Relaxed crystal structures

Mo4Te5Se3 (P3m1), relaxed in r2SCAN+rVV10:
{"group": "P3m1", "cell": {"a": 3.449, "c": 27.56}, "sites": [["Mo", "1b", "1/3", "2/3", 0], ["Se", "1c", "2/3", "1/3", 0.0586], ["Se", "1c", "2/3", "1/3", 0.9415], ["Te", "1b", "1/3", "2/3", 0.18], ["Mo", "1c", "2/3", "1/3", 0.2463], ["Te", "1b", "1/3", "2/3", 0.3128], ["Te", "1c", "2/3", "1/3", 0.4408], ["Mo", "1b", "1/3", "2/3", 0.5071], ["Te", "1c", "2/3", "1/3", 0.5735], ["Se", "1b", "1/3", "2/3", 0.6948], ["Mo", "1c", "2/3", "1/3", 0.7527], ["Te", "1b", "1/3", "2/3", 0.8195]]}

Mo5Te7Se3 (R3m), relaxed in r2SCAN+rVV10:
{"group": "R3m", "cell": {"a": 3.468, "c": 104.12}, "sites": [["Mo", "3a", 0, 0, 0.3333], ["Se", "3a", 0, 0, 0.6821], ["Se", "3a", 0, 0, 0.6512], ["Te", "3a", 0, 0, 0.3808], ["Mo", "3a", 0, 0, 0.7317], ["Te", "3a", 0, 0, 0.4158], ["Te", "3a", 0, 0, 0.1169], ["Mo", "3a", 0, 0, 0.4677], ["Te", "3a", 0, 0, 0.1519], ["Te", "3a", 0, 0, 0.519], ["Mo", "3a", 0, 0, 0.2032], ["Te", "3a", 0, 0, 0.554], ["Se", "3a", 0, 0, 0.2528], ["Mo", "3a", 0, 0, 0.6014], ["Te", "3a", 0, 0, 0.2856]]}

Mo5Te7Se3 (Cm), relaxed in r2SCAN+rVV10:
{"group": "Cm", "cell": {"a": 6.006, "b": 17.354, "c": 7.302, "beta": 105.07}, "sites": [["Mo", "2a", 0, 0, 0], ["Mo", "4b", -0.0055, 0.1972, -0.0002], ["Mo", "4b", 0.0042, 0.4027, 0.0004], ["Te", "2a", 0.4142, 0, 0.2645], ["Te", "4b", 0.4139, 0.1995, 0.2549], ["Se", "4b", 0.4045, 0.4019, 0.2263], ["Se", "2a", 0.261, 0, 0.7759], ["Te", "4b", 0.2521, 0.1984, 0.7457], ["Te", "4b", 0.2505, 0.4017, 0.7358]]}
